Relaxed structures: Pnma SrSnO3(001) on Cmc21 Sr2Nb2O7(010)

1 cell of SrSnO3(001) on 2 of Sr2Nb2O7(010), with [100] along [001]; the film is strained by −0.1% and −2.0% in the plane and +0.9% along its normal. The learned potential PET-MAD placed the film on the substrate, for up to three pairs of terminations. DFT then relaxed up to 6 Å on each side of the interface, with the rest of the substrate held and the rest of the film rigid, and the same atoms of each slab alone.

The interface (16 Nb, 98 O, 14 Sn and 30 Sr atoms), relaxed in r2SCAN+rVV10:
158
Lattice="0 5.7132 0 -7.9218 0 0 0 0 60.48" pbc="T T F"
O -7.919 1.044 7.288
O -3.958 1.044 7.288
O -7.919 3.892 7.666
O -3.958 3.892 7.666
Sr -5.94 2.408 7.977
Sr -1.979 2.408 7.977
Nb -7.917 5.456 8.56
Nb -3.957 5.456 8.56
O -5.94 5.666 8.942
O -1.979 5.666 8.942
O -7.92 1.749 9.969
O -3.959 1.749 9.969
O -7.92 4.607 10.514
O -3.959 4.607 10.514
Nb -7.91 2.877 11.424
Nb -3.949 2.877 11.424
Sr -5.936 0.021 11.576
Sr -1.975 0.021 11.576
O -5.94 2.993 11.659
O -1.979 2.993 11.659
O -3.961 1.424 12.765
O 0 1.424 12.765
O -3.961 4.28 13.181
O 0 4.28 13.181
O -5.941 0.142 14.276
O -1.98 0.142 14.276
Sr -5.941 2.875 14.351
Sr -1.98 2.875 14.351
Nb -3.961 0.006 14.527
Nb 0 0.006 14.527
O -3.961 1.74 15.445
O 0 1.74 15.445
O -3.961 4.558 15.948
O 0 4.558 15.948
O -5.941 2.883 17
O -1.98 2.883 17
Nb -3.961 2.689 17.302
Nb 0 2.689 17.302
O -3.961 1.18 18.314
O 0 1.18 18.314
Sr -5.941 5.352 18.471
Sr -1.98 5.352 18.471
O -3.961 3.9 18.716
O 0 3.9 18.716
O -5.941 1.043 20.557
O -1.98 1.043 20.557
Sr -3.961 2.495 20.802
Sr 0 2.495 20.802
O -5.941 4.036 20.958
O -1.98 4.036 20.958
Nb -5.941 5.546 21.97
Nb -1.98 5.546 21.97
O -3.961 0.026 22.272
O 0 0.026 22.272
O -5.941 1.701 23.325
O -1.98 1.701 23.325
O -5.941 4.597 23.827
O -1.98 4.597 23.827
Nb -5.941 2.863 24.745
Nb -1.98 2.863 24.745
Sr -3.961 0.018 24.922
Sr 0 0.018 24.922
O -3.961 2.998 24.996
O 0 2.998 24.996
O -5.941 1.424 26.091
O -1.98 1.424 26.091
O -5.941 4.28 26.507
O -1.98 4.28 26.507
O -3.962 0.131 27.614
O 0 0.131 27.613
Sr -7.92 2.874 27.681
Sr -3.964 2.873 27.68
Nb -1.981 0.012 27.848
Nb -5.942 0.012 27.854
O -1.981 1.752 28.74
O -5.942 1.743 28.751
O -5.942 4.589 29.308
O -1.98 4.581 29.292
O -7.919 2.839 30.322
O -3.964 2.84 30.322
Nb -5.941 2.62 30.683
Nb -1.98 2.62 30.663
Sr -7.912 5.3 31.379
Sr -3.971 5.299 31.379
O -5.941 1.048 31.529
O -1.981 1.042 31.49
O -5.942 3.81 32.095
O -1.981 3.847 32.051
O -7.846 5.44 33.791
O -4.039 5.44 33.79
O -1.982 1.635 34.485
Sr -1.981 4.218 34.505
Sr -5.942 4.165 34.652
Sn -3.913 1.276 34.975
Sn -0.05 1.276 34.976
O -5.942 1.617 35.093
O -3.745 3.053 35.998
O -0.218 3.054 35.999
O -3.705 0.23 36.659
O -0.258 0.23 36.66
O -5.943 4.343 37.275
Sn -7.916 4.22 37.712
Sn -3.969 4.22 37.71
Sr -5.942 1.222 37.768
Sr -1.982 1.558 37.781
O -1.982 4.095 38.136
O -7.633 2.621 38.998
O -4.252 2.623 39
O -4.256 5.464 39.348
O -7.629 5.461 39.352
O -1.982 1.264 40.205
Sn -3.962 1.346 40.622
Sn -0.002 1.347 40.622
Sr -5.941 4.057 40.598
Sr -1.983 4.348 40.645
O -5.943 1.426 41.036
O -3.67 2.941 41.894
O -0.298 2.946 41.891
O -3.672 0.084 42.231
O -0.292 0.088 42.235
O -5.943 4.274 43.088
Sr -5.939 1.202 43.529
Sr -1.983 1.491 43.481
Sn -3.963 4.202 43.505
Sn -0.001 4.203 43.506
O -1.981 4.127 43.92
O -7.631 2.602 44.774
O -4.251 2.605 44.777
O -7.629 5.461 45.119
O -4.256 5.464 45.115
O -1.982 1.264 45.972
Sn -3.962 1.346 46.389
Sn -0.002 1.347 46.389
Sr -5.941 4.057 46.365
Sr -1.983 4.348 46.412
O -5.943 1.426 46.803
O -3.67 2.941 47.661
O -0.298 2.946 47.658
O -3.672 0.084 47.999
O -0.292 0.088 48.002
O -5.943 4.318 48.856
Sr -5.942 1.146 49.224
Sr -1.983 1.465 49.26
Sn -3.963 4.199 49.286
Sn 0 4.2 49.286
O -1.982 4.078 49.727
O -7.651 2.484 50.36
O -4.239 2.488 50.364
O -7.679 5.422 50.971
O -4.204 5.425 50.968
O -1.979 1.036 52.005
Sn -7.857 1.46 52.08
Sn -4.022 1.461 52.08
Sr -1.978 4.222 52.242
Sr -5.939 4.194 52.45
O -5.94 0.986 52.681
O -3.887 3.078 53.163
O -0.068 3.077 53.162

The strained slab of Pnma SrSnO3(001) alone (42 O, 14 Sn and 14 Sr atoms), relaxed in r2SCAN+rVV10:
70
Lattice="0 5.7132 0 -7.9218 0 0 0 0 33.6" pbc="T T F"
O -7.845 5.306 7.143
O -4.041 5.306 7.142
O -1.982 1.637 7.637
Sr -1.982 4.176 7.811
Sr -5.943 4.145 8.053
Sn -3.902 1.198 8.23
Sn -0.062 1.198 8.231
O -5.943 1.609 8.319
O -3.713 2.952 9.328
O -0.251 2.953 9.328
O -3.694 0.177 9.946
O -0.27 0.177 9.948
O -5.943 4.294 10.573
Sr -5.943 1.194 11.047
Sn -3.962 4.174 11.012
Sn -0.003 4.173 11.013
Sr -1.982 1.516 11.077
O -1.982 4.051 11.449
O -7.626 2.581 12.299
O -4.261 2.583 12.301
O -7.63 5.419 12.65
O -4.257 5.422 12.646
O -1.983 1.222 13.502
Sn -3.963 1.304 13.92
Sn -0.003 1.305 13.919
Sr -5.942 4.016 13.896
Sr -1.984 4.307 13.943
O -5.944 1.384 14.334
O -3.67 2.899 15.192
O -0.299 2.904 15.189
O -3.673 0.042 15.529
O -0.293 0.046 15.532
O -5.944 4.232 16.386
Sr -5.94 1.16 16.826
Sr -1.984 1.449 16.779
Sn -3.964 4.16 16.803
Sn -0.002 4.162 16.804
O -1.982 4.085 17.218
O -7.632 2.56 18.071
O -4.252 2.563 18.074
O -7.63 5.419 18.417
O -4.257 5.422 18.413
O -1.983 1.222 19.269
Sn -3.963 1.304 19.687
Sn -0.003 1.305 19.686
Sr -5.942 4.016 19.663
Sr -1.984 4.307 19.71
O -5.944 1.384 20.101
O -3.67 2.899 20.959
O -0.299 2.904 20.956
O -3.673 0.042 21.296
O -0.293 0.046 21.299
O -5.944 4.276 22.154
Sr -5.943 1.104 22.522
Sr -1.984 1.423 22.558
Sn -3.964 4.157 22.584
Sn -0.001 4.158 22.584
O -1.983 4.036 23.025
O -7.652 2.442 23.657
O -4.24 2.446 23.662
O -7.68 5.38 24.269
O -4.205 5.383 24.266
O -1.98 0.994 25.303
Sn -7.858 1.418 25.377
Sn -4.023 1.419 25.378
Sr -1.979 4.181 25.539
Sr -5.94 4.153 25.748
O -5.941 0.944 25.979
O -3.888 3.036 26.461
O -0.069 3.035 26.46

The interface (16 Nb, 98 O, 14 Sn and 30 Sr atoms), relaxed in r2SCAN+rVV10:
158
Lattice="0 5.7132 0 -7.9218 0 0 0 0 60.48" pbc="T T F"
O -7.919 1.044 7.181
O -3.958 1.044 7.181
O -7.919 3.892 7.559
O -3.958 3.892 7.559
Sr -5.94 2.408 7.87
Sr -1.979 2.408 7.87
Nb -7.917 5.456 8.453
Nb -3.957 5.456 8.453
O -5.94 5.666 8.835
O -1.979 5.666 8.835
O -7.92 1.749 9.862
O -3.959 1.749 9.862
O -7.92 4.607 10.407
O -3.959 4.607 10.407
Nb -7.91 2.877 11.317
Nb -3.949 2.877 11.317
Sr -5.936 0.021 11.469
Sr -1.975 0.021 11.469
O -5.94 2.993 11.552
O -1.979 2.993 11.552
O -3.961 1.424 12.659
O 0 1.424 12.659
O -3.961 4.28 13.074
O 0 4.28 13.074
O -5.941 0.142 14.169
O -1.98 0.142 14.169
Sr -5.941 2.875 14.244
Sr -1.98 2.875 14.244
Nb -3.961 0.006 14.421
Nb 0 0.006 14.421
O -3.961 1.74 15.338
O 0 1.74 15.338
O -3.961 4.558 15.841
O 0 4.558 15.841
O -5.941 2.883 16.894
O -1.98 2.883 16.894
Nb -3.961 2.689 17.196
Nb 0 2.689 17.196
O -3.961 1.18 18.207
O 0 1.18 18.207
Sr -5.941 5.352 18.364
Sr -1.98 5.352 18.364
O -3.961 3.9 18.609
O 0 3.9 18.609
O -5.941 1.043 20.45
O -1.98 1.043 20.45
Sr -3.961 2.495 20.695
Sr 0 2.495 20.695
O -5.941 4.036 20.852
O -1.98 4.036 20.852
Nb -5.941 5.546 21.863
Nb -1.98 5.546 21.863
O -3.961 0.026 22.165
O 0 0.026 22.165
O -5.941 1.701 23.218
O -1.98 1.701 23.218
O -5.941 4.597 23.721
O -1.98 4.597 23.721
Nb -5.941 2.863 24.639
Nb -1.98 2.863 24.639
Sr -3.961 0.018 24.815
Sr 0 0.018 24.815
O -3.961 2.998 24.89
O 0 2.998 24.89
O -5.941 1.424 25.985
O -1.98 1.424 25.985
O -5.941 4.28 26.401
O -1.98 4.28 26.401
O -3.961 0.242 27.439
Sr -0.008 2.888 27.542
O -7.92 0.019 27.57
Sr -3.949 2.873 27.603
Nb -5.922 0.014 27.737
Nb -1.999 0.014 27.75
O -6.021 1.743 28.648
O -1.902 1.731 28.668
O -5.687 4.568 29.158
O -2.231 4.561 29.16
O -3.958 2.409 30.21
O -7.921 3.141 30.205
Nb -5.922 2.709 30.514
Nb -1.965 2.702 30.563
Sr -3.949 5.701 31.274
O -1.684 1.225 31.568
O -6.203 1.253 31.554
Sr -7.895 5.184 31.616
O -5.642 3.94 31.862
O -2.317 3.93 31.878
O -3.866 1.136 33.498
O -0.138 3.801 33.577
Sr -5.984 2.541 34.017
Sr -2.155 2.657 34.339
O -6.144 0.046 34.455
Sn -4.123 5.528 34.914
Sn -0.035 5.136 35.043
O -2.055 5.287 35.109
O -4.311 3.647 35.662
O -7.36 3.702 36.236
O -7.891 0.801 36.529
O -4.204 0.783 36.632
O -2.047 2.612 37.148
Sn -4.022 2.539 37.624
Sn -0.055 2.498 37.681
Sr -2.055 5.538 37.741
Sr -6.036 5.284 37.761
O -5.969 2.488 38.141
O -3.781 4.14 38.907
O -0.338 4.106 38.989
O -3.72 1.281 39.306
O -0.347 1.278 39.303
O -5.995 5.478 40.159
Sr -5.996 2.393 40.6
Sr -2.032 2.684 40.553
Sn -4.015 5.394 40.576
Sn -0.053 5.396 40.577
O -2.034 5.316 40.991
O -7.682 3.801 41.849
O -4.311 3.796 41.846
O -7.685 0.945 42.186
O -4.305 0.94 42.189
O -2.034 2.468 43.043
Sr -5.996 5.251 43.436
Sn -4.014 2.538 43.461
Sn -0.053 2.539 43.46
Sr -2.03 5.54 43.483
O -5.994 2.615 43.875
O -3.722 4.14 44.728
O -0.342 4.137 44.731
O -3.72 1.281 45.073
O -0.347 1.278 45.07
O -5.995 5.478 45.926
Sr -2.032 2.684 46.32
Sn -4.015 5.394 46.343
Sn -0.053 5.396 46.344
Sr -5.996 2.393 46.367
O -2.034 5.316 46.758
O -7.682 3.801 47.616
O -4.311 3.796 47.613
O -7.685 0.945 47.953
O -4.305 0.94 47.956
O -2.044 2.581 48.784
Sn -4.006 2.515 49.243
Sn -0.062 2.55 49.231
Sr -5.99 5.263 49.214
Sr -1.998 5.453 49.197
O -5.995 2.535 49.663
O -3.808 4.231 50.304
O -0.55 1.166 50.575
O -0.23 4.026 50.758
O -3.724 1.311 51.03
O -5.99 5.521 51.817
Sn -3.952 5.227 52.04
Sn -0.087 5.682 52.083
Sr -5.981 2.544 52.168
Sr -1.978 2.633 52.393
O -1.979 5.228 52.586
O -4.156 3.656 53.182
O -7.865 1.531 53.275

The strained slab of Pnma SrSnO3(001) alone (42 O, 14 Sn and 14 Sr atoms), relaxed in r2SCAN+rVV10:
70
Lattice="0 5.7132 0 -7.9218 0 0 0 0 33.6" pbc="T T F"
O -0.145 3.557 7.011
O -3.88 1.438 7.068
O -6.038 5.561 7.695
Sr -6.038 2.462 7.874
Sr -2.043 2.539 8.086
Sn -0.014 5.132 8.17
Sn -4.065 5.577 8.196
O -2.032 5.301 8.409
O -4.291 3.786 9.227
O -7.806 1.104 9.47
O -7.529 3.994 9.736
O -4.196 0.867 9.926
O -2.031 2.566 10.603
Sn -0.046 2.547 11.025
Sn -4.018 2.571 11.001
Sr -2.019 5.521 11.025
Sr -6 5.375 11.052
O -5.986 2.482 11.443
O -3.77 4.171 12.248
O -0.357 4.102 12.37
O -3.715 1.292 12.635
O -0.342 1.289 12.631
O -5.99 5.489 13.488
Sr -5.991 2.404 13.928
Sr -2.027 2.695 13.881
Sn -4.01 5.405 13.905
Sn -0.048 5.407 13.905
O -2.03 5.327 14.319
O -7.678 3.812 15.177
O -4.306 3.807 15.174
O -7.68 0.956 15.514
O -4.3 0.951 15.518
O -2.03 2.479 16.371
Sn -4.009 2.549 16.789
Sn -0.049 2.55 16.788
Sr -5.991 5.262 16.764
Sr -2.025 5.551 16.811
O -5.989 2.626 17.203
O -0.337 4.148 18.06
O -3.717 4.151 18.056
O -3.715 1.292 18.402
O -0.342 1.289 18.398
O -5.99 5.489 19.255
Sr -2.027 2.695 19.648
Sr -5.991 2.404 19.695
Sn -4.01 5.405 19.672
Sn -0.048 5.407 19.672
O -2.03 5.327 20.086
O -7.678 3.812 20.944
O -4.306 3.807 20.941
O -7.68 0.956 21.282
O -4.3 0.951 21.285
O -2.039 2.592 22.113
Sr -5.986 5.275 22.542
Sr -1.993 5.464 22.526
Sn -4.002 2.526 22.572
Sn -0.058 2.562 22.56
O -5.99 2.546 22.991
O -3.804 4.242 23.633
O -0.545 1.177 23.904
O -0.225 4.037 24.087
O -3.719 1.322 24.358
O -5.985 5.532 25.146
Sn -3.947 5.238 25.369
Sn -0.082 5.693 25.412
Sr -5.977 2.555 25.496
Sr -1.973 2.644 25.722
O -1.974 5.239 25.915
O -4.151 3.667 26.51
O -7.86 1.542 26.604
